Relaxed point defects in Lu3TaO7 (C2221)

Each is one defect in a periodic cell, named by the atoms that it adds and removes. Nearby atoms may have rearranged, and its site needn't be the most stable one. Unless it was free, the lattice is the bulk crystal's, which may come from another functional.

Cl in place of one O atom (ClLu18O41Ta6, charge +1), relaxed in HSE06:
66
Lattice="3.7185 -5.1629 -7.3055 3.7185 5.1629 -7.3055 7.437 0 7.3055" pbc="T T T"
Lu 7.205 0.008 -10.94
Lu 5.495 -2.457 -9.177
O 7.51 -1.366 -9.172
Lu 5.681 2.788 -9.229
O 11.157 -0.762 -9.114
O 7.378 1.436 -9.003
O 4.655 1.584 -7.749
O 5.98 -3.846 -7.478
O 9.678 1.278 -7.505
Lu 7.865 -0.018 -7.329
Ta 11.22 0.004 -7.283
O 9.687 -1.301 -7.093
O 5.94 3.901 -7.115
Cl 5.385 -1.02 -6.903
Lu 5.434 2.38 -5.588
O 3.749 -3.805 -5.501
Lu 9.203 -2.768 -5.496
O 3.597 0.732 -5.545
O 11.152 0.729 -5.46
O 7.449 1.287 -5.53
Lu 9.43 2.386 -5.415
O 3.747 3.724 -5.426
Lu 5.787 -2.946 -5.255
O 7.476 -1.547 -5.336
O 2.341 -1.357 -3.995
O 9.895 -1.344 -3.966
O 6.21 3.722 -4.032
O 5.202 -1.346 -3.843
O 12.731 -1.272 -3.791
O 9.006 3.881 -3.838
Ta 3.685 -0.043 -3.711
Lu 7.123 -0.034 -3.677
Ta 11.178 0.018 -3.615
Ta 7.454 5.098 -3.639
O 5.205 1.241 -3.54
O 12.757 1.265 -3.498
O 8.951 -3.899 -3.429
O 2.32 1.277 -3.366
O 5.99 -3.968 -3.303
O 9.928 1.384 -3.245
O 7.452 1.441 -1.985
Lu 9.418 -2.382 -1.879
Lu 5.734 2.708 -1.926
O 11.167 -3.686 -1.788
Lu 5.422 -2.433 -1.764
O 7.384 -1.355 -1.837
O 3.708 -0.698 -1.849
O 11.162 -0.736 -1.773
Lu 9.144 2.835 -1.814
O 11.153 3.888 -1.841
O 8.791 -3.802 -0.322
O 5.22 1.25 -0.299
O 9.29 1.357 -0.165
Ta 10.783 0.264 -0.119
Lu 0.253 -0.004 0.005
Ta 3.745 -0.001 -0.016
Lu 7.378 -0.032 0.019
O 9.565 -1.241 0.17
O 5.128 -1.333 0.294
O 8.904 3.906 0.323
Lu 9.163 -2.759 1.748
O 7.418 -1.449 1.82
O 3.758 0.681 1.841
O 7.431 1.336 1.87
Lu 9.387 2.451 1.927
Lu 7.208 0.027 3.67

Cl in place of one O atom (ClLu18O41Ta6, atomic moments summing to 0.7 μB), relaxed in HSE06:
66
Lattice="3.7185 -5.1629 -7.3055 3.7185 5.1629 -7.3055 7.437 0 7.3055" pbc="T T T"
Lu 7.082 0.018 -10.953
Lu 5.483 -2.489 -9.174
O 7.486 -1.339 -9.2
Lu 5.695 2.838 -9.206
O 11.18 -0.784 -9.09
O 7.403 1.464 -9.091
O 4.867 1.528 -7.677
O 9.687 1.304 -7.542
O 5.906 -3.845 -7.436
Lu 7.845 0.041 -7.409
Ta 11.224 0.009 -7.23
O 9.673 -1.256 -7.068
O 5.894 3.924 -7.127
Cl 5.397 -1.045 -6.884
O 3.614 0.771 -5.577
O 7.436 1.298 -5.62
Lu 5.44 2.365 -5.586
O 3.701 -3.807 -5.471
Lu 9.191 -2.754 -5.478
Lu 9.405 2.399 -5.483
O 11.142 0.732 -5.425
O 3.755 3.734 -5.384
O 7.461 -1.566 -5.26
Lu 5.78 -2.969 -5.238
O 2.28 -1.29 -3.983
O 6.268 3.686 -4.02
O 5.134 -1.386 -3.857
O 9.844 -1.35 -3.899
O 12.658 -1.222 -3.823
Ta 3.718 -0.023 -3.782
O 9.041 3.876 -3.842
Lu 7.335 0.031 -3.678
Ta 7.474 5.09 -3.616
Ta 11.077 0.079 -3.489
O 5.274 1.215 -3.549
O 9.491 1.248 -3.489
O 12.631 1.331 -3.452
O 8.981 -3.921 -3.437
O 2.38 1.337 -3.386
O 6.059 -3.95 -3.277
Lu 9.432 -2.423 -1.88
O 7.424 -1.344 -1.86
O 3.687 -0.648 -1.87
Lu 5.711 2.72 -1.936
Lu 9.135 2.76 -1.857
O 11.172 -3.768 -1.808
Lu 5.443 -2.371 -1.798
O 11.23 -0.915 -1.77
O 7.395 1.425 -1.819
O 11.126 3.814 -1.84
O 8.773 -3.767 -0.293
O 5.05 1.383 -0.307
Ta 10.87 0.292 -0.246
O 9.355 1.413 -0.131
Lu 0.186 -0.037 0.027
Ta 3.716 0.032 -0.034
Lu 7.518 -0.022 0.015
O 9.565 -1.178 0.148
O 5.121 -1.283 0.247
O 8.968 3.969 0.322
Lu 9.149 -2.715 1.748
O 7.408 -1.449 1.797
O 3.753 0.655 1.853
O 7.43 1.338 1.864
Lu 9.395 2.464 1.93
Lu 7.215 -0.011 3.655

Cl in place of one O atom (ClLu18O41Ta6, charge -1), loosely relaxed in HSE06:
66
Lattice="3.7185 -5.1629 -7.3055 3.7185 5.1629 -7.3055 7.437 0 7.3055" pbc="T T T"
Lu 7.052 0.014 -10.956
Lu 5.492 -2.502 -9.17
O 7.497 -1.346 -9.206
Lu 5.682 2.829 -9.206
O 11.203 -0.797 -9.071
O 7.397 1.461 -9.105
O 9.674 1.298 -7.557
O 4.91 1.52 -7.645
O 5.894 -3.85 -7.421
Lu 7.832 0.038 -7.421
Ta 11.241 0.01 -7.198
O 9.682 -1.252 -7.051
O 5.891 3.925 -7.119
O 12.724 -1.139 -6.925
Cl 5.367 -1.047 -6.881
O 7.415 1.297 -5.66
O 3.62 0.802 -5.57
Lu 5.436 2.353 -5.577
O 3.692 -3.806 -5.471
Lu 9.185 -2.746 -5.455
Lu 9.404 2.405 -5.525
O 11.132 0.766 -5.418
O 3.768 3.74 -5.354
O 7.447 -1.572 -5.274
Lu 5.781 -2.988 -5.237
O 2.295 -1.304 -3.991
O 6.297 3.669 -4.01
O 5.13 -1.393 -3.864
O 9.79 -1.321 -3.853
O 12.648 -1.216 -3.8
Ta 3.718 -0.015 -3.816
O 9.064 3.884 -3.85
Lu 7.365 0.019 -3.693
O 9.387 1.249 -3.634
Ta 7.493 5.074 -3.591
O 5.283 1.21 -3.534
O 12.619 1.339 -3.466
O 8.988 -3.918 -3.429
Ta 11.029 0.119 -3.409
O 2.354 1.313 -3.38
O 6.074 -3.956 -3.275
Lu 9.434 -2.411 -1.87
O 7.413 -1.352 -1.861
O 3.678 -0.643 -1.874
Lu 9.22 2.612 -1.926
Lu 5.737 2.721 -1.929
O 11.165 -3.778 -1.792
Lu 5.444 -2.367 -1.812
O 11.279 -0.98 -1.774
O 7.403 1.4 -1.811
O 11.132 3.822 -1.838
O 8.756 -3.743 -0.292
Ta 10.873 0.318 -0.346
O 5.022 1.411 -0.308
O 9.346 1.45 -0.07
Lu 0.17 -0.046 0.035
Ta 3.712 0.036 -0.039
Lu 7.557 -0.014 0.018
O 9.567 -1.151 0.12
O 5.128 -1.269 0.221
Lu 9.141 -2.713 1.742
O 7.413 -1.435 1.788
O 3.767 0.637 1.859
O 7.415 1.351 1.877
Lu 9.398 2.469 1.949
Lu 7.217 0.001 3.667

Cl in place of one O atom (ClLu18O41Ta6, charge -2, atomic moments summing to 0.7 μB), loosely relaxed in HSE06:
66
Lattice="3.7185 -5.1629 -7.3055 3.7185 5.1629 -7.3055 7.437 0 7.3055" pbc="T T T"
Lu 7.054 -0.012 -10.937
Lu 5.485 -2.528 -9.176
O 7.499 -1.411 -9.184
Lu 5.687 2.765 -9.189
O 11.222 -0.787 -9.089
O 7.395 1.364 -9.096
O 4.869 1.532 -7.606
O 9.653 1.264 -7.536
O 5.935 -3.802 -7.4
Lu 7.837 -0.024 -7.364
Ta 11.255 0.01 -7.213
Lu 3.905 5.081 -7.243
O 9.713 -1.28 -7.057
O 5.904 3.959 -7.119
O 12.78 -1.101 -6.942
Cl 5.333 -1.038 -6.875
O 7.412 1.306 -5.654
Lu 5.433 2.362 -5.577
Lu 9.413 2.428 -5.556
O 3.707 -3.819 -5.455
O 3.595 0.814 -5.505
Lu 9.203 -2.774 -5.436
O 7.477 -1.539 -5.361
O 11.157 0.747 -5.423
O 3.768 3.73 -5.336
Lu 5.788 -2.962 -5.232
O 2.317 -1.331 -3.959
O 6.291 3.682 -3.999
O 5.183 -1.334 -3.864
O 9.079 3.887 -3.867
O 9.792 -1.321 -3.842
O 12.659 -1.244 -3.789
Ta 3.7 0.03 -3.672
Lu 7.319 0.009 -3.704
O 9.421 1.262 -3.666
Ta 7.529 5.075 -3.647
O 5.281 1.243 -3.533
O 12.629 1.312 -3.467
O 9.021 -3.912 -3.42
Ta 11.03 0.118 -3.407
O 2.1 1.208 -3.428
O 6.108 -3.944 -3.294
Lu 9.242 2.609 -1.954
Lu 9.431 -2.39 -1.853
O 7.402 -1.352 -1.876
O 3.697 -0.918 -1.861
O 7.43 1.397 -1.886
Lu 5.766 2.721 -1.908
Lu 5.443 -2.421 -1.812
O 11.287 -0.959 -1.761
O 11.157 3.817 -1.843
O 11.14 -3.772 -1.691
O 8.685 -3.694 -0.301
Ta 10.827 0.316 -0.302
Ta 3.735 0.092 -0.161
O 5.279 1.325 -0.217
O 9.306 1.463 -0.074
Lu 7.373 0.013 0.002
O 9.575 -1.161 0.131
O 5.208 -1.245 0.173
Lu 9.158 -2.683 1.756
O 7.427 -1.422 1.802
O 3.789 0.655 1.824
O 7.417 1.36 1.88
Lu 9.392 2.449 1.934
Lu 7.334 0.03 3.685

Cl in place of one O atom (ClLu18O41Ta6, charge -3), loosely relaxed in HSE06:
66
Lattice="3.7185 -5.1629 -7.3055 3.7185 5.1629 -7.3055 7.437 0 7.3055" pbc="T T T"
Lu 7.049 -0.007 -10.934
Lu 5.556 -2.603 -9.178
O 7.503 -1.382 -9.186
Lu 5.681 2.759 -9.191
O 11.218 -0.781 -9.101
O 7.395 1.349 -9.093
O 4.867 1.533 -7.612
O 9.661 1.263 -7.535
Lu 7.847 -0.026 -7.369
O 5.898 -3.79 -7.335
Ta 11.261 0.003 -7.223
O 5.897 3.979 -7.16
Lu 3.915 5.092 -7.237
O 9.716 -1.278 -7.048
O 12.782 -1.106 -6.957
Cl 5.344 -1.025 -6.863
O 7.419 1.318 -5.673
Lu 5.421 2.359 -5.598
Lu 9.408 2.432 -5.57
O 3.586 0.857 -5.487
O 3.7 -3.805 -5.436
Lu 9.197 -2.788 -5.429
O 7.486 -1.532 -5.356
O 11.161 0.732 -5.423
O 3.769 3.749 -5.345
Lu 5.778 -2.936 -5.207
O 6.28 3.683 -4.013
O 2.294 -1.304 -3.91
O 9.07 3.877 -3.881
O 5.206 -1.313 -3.823
O 9.802 -1.334 -3.829
O 12.669 -1.244 -3.783
Lu 7.299 0.001 -3.714
O 9.424 1.259 -3.67
Ta 7.524 5.069 -3.683
O 5.317 1.245 -3.597
Ta 3.685 0.096 -3.525
O 2.007 1.212 -3.51
O 12.628 1.31 -3.467
O 9.031 -3.921 -3.41
Ta 11.034 0.104 -3.395
O 6.108 -3.952 -3.295
Lu 9.229 2.609 -1.96
O 7.427 -1.361 -1.877
O 3.72 -1.025 -1.853
O 7.414 1.392 -1.897
Lu 5.706 2.663 -1.924
Lu 5.46 -2.43 -1.814
Lu 9.455 -2.397 -1.839
O 11.14 3.811 -1.842
O 11.159 -3.781 -1.685
O 11.312 -0.963 -1.742
O 8.696 -3.693 -0.287
Ta 3.719 0.14 -0.27
Ta 10.825 0.314 -0.277
O 5.305 1.33 -0.18
O 9.291 1.456 -0.085
Lu 7.339 0.012 0.002
O 5.223 -1.222 0.146
O 9.588 -1.171 0.149
Lu 9.171 -2.663 1.788
O 7.425 -1.423 1.799
O 3.79 0.67 1.809
O 7.404 1.356 1.862
Lu 9.387 2.446 1.916
Lu 7.362 0.028 3.682

F in place of one O atom (FLu18O41Ta6, charge -1), loosely relaxed in r2SCAN:
66
Lattice="3.7185 -5.1629 -7.3055 3.7185 5.1629 -7.3055 7.437 0 7.3055" pbc="T T T"
Lu 7.077 -0.033 -10.971
O 7.481 1.45 -9.223
Lu 5.726 2.72 -9.18
Lu 5.488 -2.537 -9.13
O 7.414 -1.348 -9.129
O 11.167 -0.736 -9.086
O 5.342 1.116 -7.555
O 9.612 1.3 -7.504
O 5.862 -3.906 -7.438
Lu 7.677 0.084 -7.351
Ta 11.184 0.002 -7.183
O 9.638 -1.26 -7.077
O 5.905 3.84 -7.128
F 4.971 -1.435 -6.944
O 7.38 -1.43 -5.554
O 3.741 0.754 -5.557
O 3.713 -3.846 -5.472
Lu 9.142 -2.702 -5.474
O 7.459 1.37 -5.517
Lu 5.466 2.338 -5.521
Lu 9.44 2.4 -5.459
Lu 5.736 -2.838 -5.354
O 11.128 0.759 -5.393
O 3.744 3.695 -5.422
O 2.429 -1.39 -3.986
O 6.146 3.792 -3.979
O 5.278 -1.292 -3.859
O 9.666 -1.266 -3.834
O 12.64 -1.259 -3.818
Ta 3.76 -0.024 -3.769
O 9.023 3.898 -3.831
Lu 7.396 0.043 -3.643
Ta 7.455 5.134 -3.603
O 9.005 -3.891 -3.458
O 5.284 1.272 -3.463
O 9.461 1.289 -3.503
O 12.662 1.297 -3.478
Ta 11.065 0.102 -3.369
O 2.338 1.281 -3.39
O 6.162 -3.793 -3.316
Lu 9.436 -2.442 -1.853
O 3.717 -0.707 -1.851
Lu 5.728 2.782 -1.873
O 11.15 -3.835 -1.795
Lu 5.471 -2.358 -1.791
O 7.449 -1.331 -1.808
O 11.276 -1.077 -1.779
Lu 9.211 2.681 -1.814
O 11.181 3.766 -1.824
O 7.415 1.438 -1.737
O 8.739 -3.769 -0.279
Ta 11.06 0.183 -0.273
O 4.972 1.416 -0.341
O 9.528 1.369 -0.075
Lu 0.253 -0.065 0.027
Ta 3.739 0.007 -0.017
Lu 7.661 -0.021 0.047
O 9.623 -1.2 0.146
O 5.15 -1.267 0.296
O 8.887 3.907 0.347
Lu 9.175 -2.748 1.752
O 7.465 -1.426 1.844
O 3.737 0.722 1.843
O 7.392 1.37 1.848
Lu 9.402 2.433 1.935
Lu 7.177 0.004 3.67

F in place of one O atom (FLu18O41Ta6, atomic moments summing to 0.7 μB), loosely relaxed in r2SCAN:
66
Lattice="3.7185 -5.1629 -7.3055 3.7185 5.1629 -7.3055 7.437 0 7.3055" pbc="T T T"
Lu 7.134 -0.048 -10.855
Ta 11.109 0.001 -10.898
Lu 5.726 2.751 -9.247
O 7.428 -1.338 -9.105
O 11.157 -0.728 -9.088
O 7.444 1.433 -9.122
Lu 5.421 -2.421 -9.044
O 5.072 1.322 -7.684
O 9.695 1.259 -7.535
O 5.801 -3.906 -7.43
Lu 7.807 0.042 -7.326
Ta 11.248 -0.069 -7.154
O 5.829 3.871 -7.187
O 9.671 -1.311 -7.109
O 4.94 -1.401 -6.925
O 7.443 -1.433 -5.558
Lu 5.444 2.405 -5.568
Lu 9.166 -2.775 -5.54
O 3.717 0.797 -5.51
O 11.108 1.004 -5.486
O 7.435 1.347 -5.521
F 3.708 -3.768 -5.437
Lu 5.792 -2.732 -5.414
Lu 9.387 2.442 -5.426
O 3.74 3.815 -5.42
O 2.466 -1.37 -4.035
O 6.122 3.787 -3.985
O 9.662 -1.352 -3.924
O 5.328 -1.261 -3.836
O 12.704 -1.328 -3.801
Ta 11.113 -0.08 -3.817
O 8.964 3.897 -3.84
Ta 3.754 0.02 -3.681
Lu 7.262 0.014 -3.65
O 12.708 1.236 -3.521
O 5.308 1.281 -3.496
O 8.939 -3.884 -3.443
O 6 -3.848 -3.369
O 9.719 1.266 -3.386
O 2.429 1.342 -3.288
O 11.153 -3.743 -1.878
O 11.151 -0.749 -1.878
Lu 5.717 2.76 -1.891
O 11.176 3.809 -1.917
Lu 5.456 -2.392 -1.763
Lu 9.412 -2.412 -1.846
O 7.432 -1.347 -1.803
O 3.72 -0.746 -1.848
O 7.423 1.441 -1.81
Lu 9.173 2.734 -1.842
O 4.981 1.357 -0.37
O 8.969 -3.892 -0.204
O 9.608 1.278 -0.212
Lu 0.1 -0.085 -0.119
Ta 11.163 0.008 -0.071
Ta 3.667 -0.001 -0.005
Lu 7.721 0.036 -0.021
O 9.57 -1.255 0.157
O 9.06 3.854 0.183
O 4.994 -1.353 0.323
Lu 9.072 -2.67 1.756
O 7.409 -1.349 1.819
O 3.734 0.74 1.836
O 7.451 1.398 1.816
Lu 9.457 2.434 1.858
Lu 7.118 0.039 3.627

F in place of one O atom (FLu18O41Ta6, charge -3), loosely relaxed in r2SCAN:
66
Lattice="3.7185 -5.1629 -7.3055 3.7185 5.1629 -7.3055 7.437 0 7.3055" pbc="T T T"
Lu 7.247 -0.074 -10.983
O 11.16 -0.76 -9.163
O 7.466 1.43 -9.228
Lu 5.728 2.713 -9.197
Lu 5.49 -2.523 -9.109
O 7.384 -1.374 -9.044
O 5.327 1.12 -7.536
O 9.577 1.299 -7.528
O 5.921 -3.935 -7.439
Ta 11.163 0.004 -7.307
Lu 7.652 0.106 -7.338
O 5.888 3.807 -7.185
O 9.589 -1.232 -7.109
F 4.953 -1.433 -6.972
O 7.469 -4.096 -5.471
O 3.719 -3.841 -5.513
Lu 9.164 -2.653 -5.484
O 7.384 -1.325 -5.545
O 3.729 0.76 -5.519
O 7.444 1.412 -5.51
Lu 5.477 2.417 -5.481
Lu 9.411 2.456 -5.488
O 3.713 3.706 -5.541
Lu 5.721 -2.767 -5.372
O 11.126 0.761 -5.45
O 2.495 -1.422 -4.012
O 5.309 -1.253 -3.859
O 9.732 -1.27 -3.851
Ta 7.396 5.03 -3.886
O 12.724 -1.253 -3.795
O 5.782 3.889 -3.799
O 9.024 3.868 -3.786
Ta 3.756 -0.022 -3.666
Lu 7.377 0.067 -3.664
O 8.962 -3.918 -3.474
O 9.485 1.293 -3.529
O 12.695 1.301 -3.519
O 6.06 -3.84 -3.438
Ta 11.105 0.129 -3.402
O 2.319 1.275 -3.361
O 5.29 1.279 -3.443
Lu 5.488 -2.395 -1.874
Lu 9.42 -2.427 -1.897
O 7.465 -1.339 -1.889
O 11.145 -3.811 -1.791
O 11.274 -1.039 -1.787
O 3.73 -0.737 -1.798
O 7.429 1.436 -1.778
Lu 9.196 2.692 -1.814
Lu 5.702 2.76 -1.784
O 11.18 3.788 -1.834
O 8.739 -3.768 -0.319
Ta 11.02 0.202 -0.254
O 5.18 1.302 -0.188
O 9.511 1.387 -0.072
Lu 0.327 -0.031 -0.012
Lu 7.454 -0.014 0.02
O 5.41 -1.251 0.127
O 9.581 -1.194 0.121
Ta 3.79 -0.115 0.239
O 8.765 3.853 0.364
Lu 9.155 -2.766 1.73
O 7.467 -1.413 1.901
O 7.398 1.376 1.883
Lu 9.398 2.414 1.938
Lu 7.119 0.035 3.688

F in place of one O atom (FLu18O41Ta6, charge -2, atomic moments summing to 0.7 μB), loosely relaxed in r2SCAN:
66
Lattice="3.7185 -5.1629 -7.3055 3.7185 5.1629 -7.3055 7.437 0 7.3055" pbc="T T T"
Lu 7.2 -0.075 -10.99
O 11.162 -0.728 -9.152
O 7.473 1.444 -9.226
Lu 5.72 2.702 -9.188
Lu 5.489 -2.525 -9.124
O 7.391 -1.36 -9.077
O 5.918 -3.92 -7.461
O 5.326 1.121 -7.537
O 9.587 1.306 -7.518
Ta 11.167 0.006 -7.261
Lu 7.653 0.11 -7.345
O 9.594 -1.234 -7.11
O 5.92 3.819 -7.133
F 4.952 -1.434 -6.96
O 7.382 -1.34 -5.551
O 7.464 -4.189 -5.469
O 3.741 -3.851 -5.5
Lu 9.151 -2.662 -5.482
O 3.724 0.753 -5.535
O 7.447 1.436 -5.51
Lu 5.435 2.358 -5.502
Lu 9.458 2.402 -5.483
O 3.7 3.693 -5.533
Lu 5.731 -2.776 -5.365
O 11.132 0.756 -5.432
O 2.5 -1.432 -4
O 5.307 -1.252 -3.853
O 5.858 3.894 -3.884
O 9.717 -1.271 -3.849
O 12.699 -1.261 -3.805
O 8.992 3.876 -3.849
Ta 7.403 5.085 -3.764
Ta 3.75 -0.021 -3.707
Lu 7.376 0.071 -3.658
O 5.276 1.292 -3.457
O 9.492 1.294 -3.519
O 12.696 1.29 -3.508
O 8.97 -3.911 -3.448
O 6.112 -3.798 -3.378
Ta 11.101 0.115 -3.387
O 2.307 1.264 -3.379
Lu 9.419 -2.43 -1.879
O 7.459 -1.325 -1.862
O 11.147 -3.817 -1.791
Lu 5.484 -2.368 -1.837
O 11.271 -1.057 -1.784
O 3.728 -0.708 -1.809
O 7.421 1.449 -1.784
Lu 9.2 2.689 -1.818
Lu 5.705 2.784 -1.82
O 11.179 3.783 -1.833
O 8.747 -3.779 -0.302
Ta 11.021 0.189 -0.264
O 5.133 1.34 -0.25
O 9.506 1.373 -0.085
Lu 0.321 -0.034 -0.004
Lu 7.489 -0.023 0.027
O 9.59 -1.199 0.128
Ta 3.787 -0.06 0.122
O 5.366 -1.236 0.2
O 8.762 3.841 0.352
Lu 9.182 -2.763 1.734
O 7.485 -1.428 1.902
O 7.376 1.366 1.867
Lu 9.379 2.412 1.928
Lu 7.13 0.027 3.68

F in place of one O atom (FLu36O83Ta12, charge +1), relaxed in r2SCAN:
132
Lattice="11.1555 5.1629 0 0 10.3257 7.3055 0 -10.3257 7.3055" pbc="T T T"
O 8.818 3.837 0.333
O 3.65 3.713 1.742
O 3.708 0.735 1.833
O 7.425 1.359 1.827
Lu 5.422 2.412 1.754
O 11.153 3.72 1.848
O 7.431 5.921 1.821
O 11.15 6.507 1.837
Lu 9.429 2.393 1.888
Lu 2 2.326 1.962
O 2.376 -1.358 3.33
O 6.009 3.869 3.313
O 9.792 8.985 3.323
O 5.266 -1.274 3.464
O 1.531 3.87 3.461
O 8.943 3.88 3.458
Lu 7.165 0.01 3.645
Lu 3.453 5.15 3.644
Ta 7.388 5.179 3.645
Ta 3.71 -0.021 3.658
Ta 11.148 -0.008 3.66
Lu 10.87 5.158 3.657
Ta 11.13 10.313 3.659
O 1.551 -3.902 3.844
O 5.248 1.283 3.836
O 8.966 6.434 3.836
O 2.364 1.328 3.988
O 9.831 1.339 4.024
O 6.095 6.536 3.989
Lu 1.995 -2.424 5.417
Lu 9.43 -2.399 5.411
Lu 5.692 2.769 5.413
Lu 1.984 7.922 5.405
Lu 9.418 7.923 5.418
O 0.052 -5.94 5.516
O 3.733 -3.719 5.472
Lu 5.454 -2.396 5.53
O 7.435 -1.336 5.475
O 3.725 -0.76 5.484
O 7.431 1.451 5.473
Lu 1.718 2.758 5.546
Lu 9.116 2.824 5.492
O 3.702 3.816 5.476
O 11.149 3.799 5.482
O 7.411 4.425 5.469
O 3.714 6.6 5.46
O 11.148 6.593 5.482
O 7.43 8.995 5.482
O 11.15 9.577 5.479
Lu 5.437 7.936 5.552
O 1.4 -3.929 6.988
O 8.81 -3.811 6.983
O 5.095 1.323 6.971
O 1.348 6.503 6.97
O 8.769 6.507 6.965
O 5.05 11.679 6.97
O 2.165 -9.013 7.142
O 5.921 -3.872 7.106
O 2.188 1.259 7.108
O 9.588 1.343 7.076
O 5.884 6.448 7.12
O 9.616 11.606 7.125
Ta 7.477 -5.159 7.301
Lu 4.036 -5.126 7.285
Lu 0.274 -0.019 7.3
Ta 3.743 -0.007 7.306
Lu 7.552 -0.026 7.313
Ta 10.998 0.135 7.251
Ta 0.017 5.16 7.31
Lu 3.976 5.168 7.303
Ta 7.442 5.168 7.307
Lu 0.252 10.327 7.31
Ta 3.721 10.333 7.302
Lu 7.708 10.33 7.309
O 5.916 -6.429 7.5
O 2.203 -1.311 7.491
O 9.592 -1.239 7.496
O 5.882 3.889 7.488
O 9.614 9.049 7.492
O 2.159 9.063 7.487
O 5.147 -1.301 7.622
O 1.346 3.813 7.632
O 8.77 3.821 7.635
O 5.049 8.995 7.647
F 1.223 -6.577 7.695
O 3.741 -3.825 9.129
Lu 1.733 -2.793 9.069
Lu 9.16 -2.76 9.076
O 0.004 -1.469 9.12
O 7.438 -1.436 9.137
O 3.725 0.745 9.125
O 11.129 0.7 9.106
O 7.432 1.342 9.121
Lu 5.438 2.41 9.074
O 3.709 3.717 9.132
O 7.434 5.914 9.131
O 3.715 6.502 9.133
O 11.149 6.489 9.116
Lu 1.727 7.564 9.066
Lu 9.162 7.563 9.066
O 7.437 8.892 9.132
O 11.153 11.062 9.143
Lu 5.717 -2.759 9.192
Lu 1.987 2.387 9.179
Lu 9.403 2.429 9.231
Lu 5.709 7.562 9.185
O 2.388 -1.366 10.604
O 6.083 3.827 10.628
O 9.811 8.983 10.642
O 5.261 -1.272 10.766
O 1.537 3.868 10.765
O 8.978 3.895 10.773
Ta 3.707 -0.019 10.947
Lu 7.168 0.009 10.965
Lu 3.451 5.154 10.952
Ta 7.411 5.176 10.96
Lu 10.889 5.168 10.957
O 1.536 -3.899 11.12
O 5.246 1.282 11.149
O 8.974 6.444 11.147
O 2.339 1.313 11.265
O 9.816 1.351 11.284
O 6.084 6.511 11.288
Lu 5.708 2.765 12.721
O 0.001 -1.338 12.778
O 3.704 -0.741 12.781
O 7.437 1.449 12.781
Lu 1.742 2.717 12.784
O 3.698 3.822 12.804
O 7.443 4.422 12.785
O 11.151 6.599 12.782
Lu 9.168 2.767 12.852

F in place of one O atom (FLu18O41Ta6, charge +1), loosely relaxed in HSE06:
66
Lattice="3.7185 -5.1629 -7.3055 3.7185 5.1629 -7.3055 7.437 0 7.3055" pbc="T T T"
Ta 11.148 -0.003 -10.956
Lu 7.158 0 -10.95
Lu 5.711 2.748 -9.188
Lu 5.47 -2.457 -9.134
O 7.422 -1.34 -9.118
O 11.15 -0.718 -9.129
O 7.451 1.445 -9.137
O 5.099 1.255 -7.623
O 5.909 -3.861 -7.472
O 9.645 1.298 -7.485
Lu 7.763 0.034 -7.321
Ta 11.187 0.008 -7.292
O 9.635 -1.263 -7.118
O 5.909 3.885 -7.128
F 4.97 -1.389 -6.922
O 3.723 -3.827 -5.477
Lu 9.159 -2.738 -5.54
O 7.392 -1.444 -5.541
O 3.709 0.687 -5.509
O 11.153 0.73 -5.461
O 7.46 1.339 -5.474
Lu 5.463 2.394 -5.537
O 3.725 3.7 -5.47
Lu 5.729 -2.83 -5.351
Lu 9.437 2.408 -5.416
O 2.388 -1.361 -3.976
O 9.782 -1.31 -3.962
O 6.117 3.818 -3.992
O 5.258 -1.281 -3.846
O 12.681 -1.282 -3.835
O 8.983 3.897 -3.835
Ta 3.71 -0.029 -3.661
Lu 7.171 0.005 -3.656
Ta 11.134 0.006 -3.633
O 8.973 -3.882 -3.468
O 5.239 1.272 -3.487
O 12.692 1.264 -3.461
O 2.359 1.317 -3.361
O 6.093 -3.826 -3.331
O 9.842 1.349 -3.278
Lu 9.423 -2.411 -1.883
Lu 5.707 2.758 -1.892
O 11.158 -3.731 -1.825
Lu 5.452 -2.399 -1.765
O 7.433 -1.337 -1.826
O 11.207 -0.776 -1.789
O 3.72 -0.73 -1.828
O 7.438 1.45 -1.843
Lu 9.134 2.829 -1.81
O 11.159 3.816 -1.822
O 8.79 -3.812 -0.312
O 5.076 1.333 -0.334
O 9.599 1.333 -0.223
Ta 11.013 0.132 -0.053
Lu 0.269 -0.01 0.004
Ta 3.739 0.005 0
Lu 7.587 -0.019 0.008
O 9.606 -1.236 0.191
O 5.096 -1.308 0.329
O 8.799 3.839 0.323
Lu 9.167 -2.763 1.773
O 7.443 -1.437 1.829
O 3.727 0.74 1.828
O 7.428 1.348 1.814
Lu 9.407 2.431 1.911
Lu 7.18 0.012 3.652
